Relaxed structures: Sr2AlTaO6

A uniaxial stress strained Sr2AlTaO6 along [001]. Positive strain is tensile. The atoms and the rest of the lattice relaxed, so that the only stress is the imposed one.

Sr2AlTaO6 (Fm-3m), relaxed in BEEF-vdW (VASP):
{"group": "Fm-3m", "cell": {"a": 7.874}, "sites": [["Al", "4a", 0, 0, 0], ["O", "24e", 0, 0, 0.2459], ["Sr", "8c", 0.25, 0.25, 0.25], ["Ta", "4b", 0, 0, 0.5]]}

Sr2AlTaO6 (Fm-3m), relaxed in ωB97X (VASP):
{"group": "Fm-3m", "cell": {"a": 7.825}, "sites": [["Al", "4a", 0, 0, 0], ["O", "24e", 0, 0, 0.2465], ["Sr", "8c", 0.25, 0.25, 0.25], ["Ta", "4b", 0, 0, 0.5]]}

Sr2AlTaO6 (Fm-3m), -2.4% uniaxial strain along [001], relaxed in HSE06 (our DFT code):
{"group": "I4/mmm", "cell": {"a": 5.539, "c": 7.592}, "sites": [["Al", "2a", 0, 0, 0], ["O", "4e", 0, 0, 0.2434], ["O", "8h", 0.2471, 0.2471, 0], ["Sr", "4d", 0, 0.5, 0.25], ["Ta", "2b", 0, 0, 0.5]]}

Sr2AlTaO6 (Fm-3m), -2.4% uniaxial strain along [001], relaxed in PBEsol (VASP):
{"group": "I4/mmm", "cell": {"a": 5.536, "c": 7.591}, "sites": [["Al", "2a", 0, 0, 0], ["O", "4e", 0, 0, 0.243], ["O", "8h", 0.2463, 0.2463, 0], ["Sr", "4d", 0, 0.5, 0.25], ["Ta", "2b", 0, 0, 0.5]]}

Sr2AlTaO6 (Fm-3m), -2.4% uniaxial strain along [001], relaxed in r2SCAN (our DFT code):
{"group": "I4/mmm", "cell": {"a": 5.544, "c": 7.6}, "sites": [["Al", "2a", 0, 0, 0], ["O", "4e", 0, 0, 0.2432], ["O", "8h", 0.2467, 0.2467, 0], ["Sr", "4d", 0, 0.5, 0.25], ["Ta", "2b", 0, 0, 0.5]]}

Sr2AlTaO6 (Fm-3m), -2.4% uniaxial strain along [001], relaxed in LDA (our DFT code):
{"group": "I4/mmm", "cell": {"a": 5.477, "c": 7.511}, "sites": [["Al", "2a", 0, 0, 0], ["O", "4e", 0, 0, 0.2427], ["O", "8h", 0.2458, 0.2458, 0], ["Sr", "4d", 0, 0.5, 0.25], ["Ta", "2b", 0, 0, 0.5]]}

Sr2AlTaO6 (Fm-3m), -2.4% uniaxial strain along [001], relaxed in BEEF-vdW (VASP):
{"group": "I4/mmm", "cell": {"a": 5.607, "c": 7.685}, "sites": [["Al", "2a", 0, 0, 0], ["O", "4e", 0, 0, 0.2433], ["O", "8h", 0.247, 0.247, 0], ["Sr", "4d", 0, 0.5, 0.25], ["Ta", "2b", 0, 0, 0.5]]}

Sr2AlTaO6 (Fm-3m), -2.4% uniaxial strain along [001], relaxed in ωB97X (VASP):
{"group": "I4/mmm", "cell": {"a": 5.574, "c": 7.637}, "sites": [["Al", "2a", 0, 0, 0], ["O", "4e", 0, 0, 0.2437], ["O", "8h", 0.2477, 0.2477, 0], ["Sr", "4d", 0, 0.5, 0.25], ["Ta", "2b", 0, 0, 0.5]]}

Sr2AlTaO6 (Fm-3m), -1.2% uniaxial strain along [001], relaxed in HSE06 (our DFT code):
{"group": "I4/mmm", "cell": {"a": 5.519, "c": 7.686}, "sites": [["Al", "2a", 0, 0, 0], ["O", "4e", 0, 0, 0.2447], ["O", "8h", 0.2466, 0.2466, 0], ["Sr", "4d", 0, 0.5, 0.25], ["Ta", "2b", 0, 0, 0.5]]}

Sr2AlTaO6 (Fm-3m), -1.2% uniaxial strain along [001], relaxed in PBEsol (VASP):
{"group": "I4/mmm", "cell": {"a": 5.518, "c": 7.685}, "sites": [["Al", "2a", 0, 0, 0], ["O", "4e", 0, 0, 0.2441], ["O", "8h", 0.2459, 0.2459, 0], ["Sr", "4d", 0, 0.5, 0.25], ["Ta", "2b", 0, 0, 0.5]]}

Sr2AlTaO6 (Fm-3m), -1.2% uniaxial strain along [001], relaxed in r2SCAN (our DFT code):
{"group": "I4/mmm", "cell": {"a": 5.524, "c": 7.693}, "sites": [["Al", "2a", 0, 0, 0], ["O", "4e", 0, 0, 0.2444], ["O", "8h", 0.2462, 0.2462, 0], ["Sr", "4d", 0, 0.5, 0.25], ["Ta", "2b", 0, 0, 0.5]]}

Sr2AlTaO6 (Fm-3m), -1.2% uniaxial strain along [001], relaxed in LDA (our DFT code):
{"group": "I4/mmm", "cell": {"a": 5.459, "c": 7.603}, "sites": [["Al", "2a", 0, 0, 0], ["O", "4e", 0, 0, 0.2438], ["O", "8h", 0.2454, 0.2454, 0], ["Sr", "4d", 0, 0.5, 0.25], ["Ta", "2b", 0, 0, 0.5]]}

Sr2AlTaO6 (Fm-3m), -1.2% uniaxial strain along [001], relaxed in BEEF-vdW (VASP):
{"group": "I4/mmm", "cell": {"a": 5.587, "c": 7.78}, "sites": [["Al", "2a", 0, 0, 0], ["O", "4e", 0, 0, 0.2445], ["O", "8h", 0.2464, 0.2464, 0], ["Sr", "4d", 0, 0.5, 0.25], ["Ta", "2b", 0, 0, 0.5]]}

Sr2AlTaO6 (Fm-3m), -1.2% uniaxial strain along [001], relaxed in ωB97X (VASP):
{"group": "I4/mmm", "cell": {"a": 5.553, "c": 7.731}, "sites": [["Al", "2a", 0, 0, 0], ["O", "4e", 0, 0, 0.2451], ["O", "8h", 0.2471, 0.2471, 0], ["Sr", "4d", 0, 0.5, 0.25], ["Ta", "2b", 0, 0, 0.5]]}

Sr2AlTaO6 (Fm-3m), +1.2% uniaxial strain along [001], relaxed in HSE06 (our DFT code):
{"group": "I4/mmm", "cell": {"a": 5.483, "c": 7.873}, "sites": [["Al", "2a", 0, 0, 0], ["O", "4e", 0, 0, 0.2476], ["O", "8h", 0.2456, 0.2456, 0], ["Sr", "4d", 0, 0.5, 0.25], ["Ta", "2b", 0, 0, 0.5]]}

Sr2AlTaO6 (Fm-3m), +1.2% uniaxial strain along [001], relaxed in PBEsol (VASP):
{"group": "I4/mmm", "cell": {"a": 5.483, "c": 7.871}, "sites": [["Al", "2a", 0, 0, 0], ["O", "4e", 0, 0, 0.2468], ["O", "8h", 0.245, 0.245, 0], ["Sr", "4d", 0, 0.5, 0.25], ["Ta", "2b", 0, 0, 0.5]]}

Sr2AlTaO6 (Fm-3m), +1.2% uniaxial strain along [001], relaxed in r2SCAN (our DFT code):
{"group": "I4/mmm", "cell": {"a": 5.489, "c": 7.88}, "sites": [["Al", "2a", 0, 0, 0], ["O", "4e", 0, 0, 0.2471], ["O", "8h", 0.2452, 0.2452, 0], ["Sr", "4d", 0, 0.5, 0.25], ["Ta", "2b", 0, 0, 0.5]]}

Sr2AlTaO6 (Fm-3m), +1.2% uniaxial strain along [001], relaxed in LDA (our DFT code):
{"group": "I4/mmm", "cell": {"a": 5.426, "c": 7.788}, "sites": [["Al", "2a", 0, 0, 0], ["O", "4e", 0, 0, 0.2463], ["O", "8h", 0.2446, 0.2446, 0], ["Sr", "4d", 0, 0.5, 0.25], ["Ta", "2b", 0, 0, 0.5]]}

Sr2AlTaO6 (Fm-3m), +1.2% uniaxial strain along [001], relaxed in BEEF-vdW (VASP):
{"group": "I4/mmm", "cell": {"a": 5.55, "c": 7.969}, "sites": [["Al", "2a", 0, 0, 0], ["O", "4e", 0, 0, 0.2474], ["O", "8h", 0.2454, 0.2454, 0], ["Sr", "4d", 0, 0.5, 0.25], ["Ta", "2b", 0, 0, 0.5]]}

Sr2AlTaO6 (Fm-3m), +1.2% uniaxial strain along [001], relaxed in ωB97X (VASP):
{"group": "I4/mmm", "cell": {"a": 5.514, "c": 7.919}, "sites": [["Al", "2a", 0, 0, 0], ["O", "4e", 0, 0, 0.2481], ["O", "8h", 0.246, 0.246, 0], ["Sr", "4d", 0, 0.5, 0.25], ["Ta", "2b", 0, 0, 0.5]]}

Sr2AlTaO6 (Fm-3m), +2.4% uniaxial strain along [001], relaxed in HSE06 (our DFT code):
{"group": "I4/mmm", "cell": {"a": 5.466, "c": 7.966}, "sites": [["Al", "2a", 0, 0, 0], ["O", "4e", 0, 0, 0.2492], ["O", "8h", 0.2451, 0.2451, 0], ["Sr", "4d", 0, 0.5, 0.25], ["Ta", "2b", 0, 0, 0.5]]}

Sr2AlTaO6 (Fm-3m), +2.4% uniaxial strain along [001], relaxed in PBEsol (VASP):
{"group": "I4/mmm", "cell": {"a": 5.467, "c": 7.965}, "sites": [["Al", "2a", 0, 0, 0], ["O", "4e", 0, 0, 0.2483], ["O", "8h", 0.2445, 0.2445, 0], ["Sr", "4d", 0, 0.5, 0.25], ["Ta", "2b", 0, 0, 0.5]]}

Sr2AlTaO6 (Fm-3m), +2.4% uniaxial strain along [001], relaxed in r2SCAN (our DFT code):
{"group": "I4/mmm", "cell": {"a": 5.472, "c": 7.974}, "sites": [["Al", "2a", 0, 0, 0], ["O", "4e", 0, 0, 0.2487], ["O", "8h", 0.2447, 0.2447, 0], ["Sr", "4d", 0, 0.5, 0.25], ["Ta", "2b", 0, 0, 0.5]]}

Sr2AlTaO6 (Fm-3m), +2.4% uniaxial strain along [001], relaxed in LDA (our DFT code):
{"group": "I4/mmm", "cell": {"a": 5.41, "c": 7.881}, "sites": [["Al", "2a", 0, 0, 0], ["O", "4e", 0, 0, 0.2477], ["O", "8h", 0.2442, 0.2442, 0], ["Sr", "4d", 0, 0.5, 0.25], ["Ta", "2b", 0, 0, 0.5]]}

Sr2AlTaO6 (Fm-3m), +2.4% uniaxial strain along [001], relaxed in BEEF-vdW (VASP):
{"group": "I4/mmm", "cell": {"a": 5.532, "c": 8.063}, "sites": [["Al", "2a", 0, 0, 0], ["O", "4e", 0, 0, 0.249], ["O", "8h", 0.2449, 0.2449, 0], ["Sr", "4d", 0, 0.5, 0.25], ["Ta", "2b", 0, 0, 0.5]]}

Sr2AlTaO6 (Fm-3m), +2.4% uniaxial strain along [001], relaxed in ωB97X (VASP):
{"group": "I4/mmm", "cell": {"a": 5.496, "c": 8.013}, "sites": [["Al", "2a", 0, 0, 0], ["O", "4e", 0, 0, 0.2498], ["O", "8h", 0.2454, 0.2454, 0], ["Sr", "4d", 0, 0.5, 0.25], ["Ta", "2b", 0, 0, 0.5]]}

Sr2AlTaO6 (Fm-3m), +2.4% uniaxial strain along [001], other dimensions held, relaxed in HSE06 (our DFT code):
{"group": "I4/mmm", "cell": {"a": 5.501, "c": 7.966}, "sites": [["Al", "2a", 0, 0, 0], ["O", "4e", 0, 0, 0.249], ["O", "8h", 0.2456, 0.2456, 0], ["Sr", "4d", 0, 0.5, 0.25], ["Ta", "2b", 0, 0, 0.5]]}

Sr2AlTaO6 (Fm-3m), +2.4% uniaxial strain along [001], other dimensions held, relaxed in PBEsol (VASP):
{"group": "I4/mmm", "cell": {"a": 5.5, "c": 7.965}, "sites": [["Al", "2a", 0, 0, 0], ["O", "4e", 0, 0, 0.2481], ["O", "8h", 0.245, 0.245, 0], ["Sr", "4d", 0, 0.5, 0.25], ["Ta", "2b", 0, 0, 0.5]]}

Sr2AlTaO6 (Fm-3m), +2.4% uniaxial strain along [001], other dimensions held, relaxed in r2SCAN (our DFT code):
{"group": "I4/mmm", "cell": {"a": 5.506, "c": 7.974}, "sites": [["Al", "2a", 0, 0, 0], ["O", "4e", 0, 0, 0.2485], ["O", "8h", 0.2453, 0.2453, 0], ["Sr", "4d", 0, 0.5, 0.25], ["Ta", "2b", 0, 0, 0.5]]}

Sr2AlTaO6 (Fm-3m), +2.4% uniaxial strain along [001], other dimensions held, relaxed in LDA (our DFT code):
{"group": "I4/mmm", "cell": {"a": 5.442, "c": 7.881}, "sites": [["Al", "2a", 0, 0, 0], ["O", "4e", 0, 0, 0.2476], ["O", "8h", 0.2447, 0.2447, 0], ["Sr", "4d", 0, 0.5, 0.25], ["Ta", "2b", 0, 0, 0.5]]}

Sr2AlTaO6 (Fm-3m), +2.4% uniaxial strain along [001], other dimensions held, relaxed in BEEF-vdW (VASP):
{"group": "I4/mmm", "cell": {"a": 5.568, "c": 8.063}, "sites": [["Al", "2a", 0, 0, 0], ["O", "4e", 0, 0, 0.2489], ["O", "8h", 0.2454, 0.2454, 0], ["Sr", "4d", 0, 0.5, 0.25], ["Ta", "2b", 0, 0, 0.5]]}

Sr2AlTaO6 (Fm-3m), +2.4% uniaxial strain along [001], other dimensions held, relaxed in ωB97X (VASP):
{"group": "I4/mmm", "cell": {"a": 5.533, "c": 8.013}, "sites": [["Al", "2a", 0, 0, 0], ["O", "4e", 0, 0, 0.2496], ["O", "8h", 0.246, 0.246, 0], ["Sr", "4d", 0, 0.5, 0.25], ["Ta", "2b", 0, 0, 0.5]]}
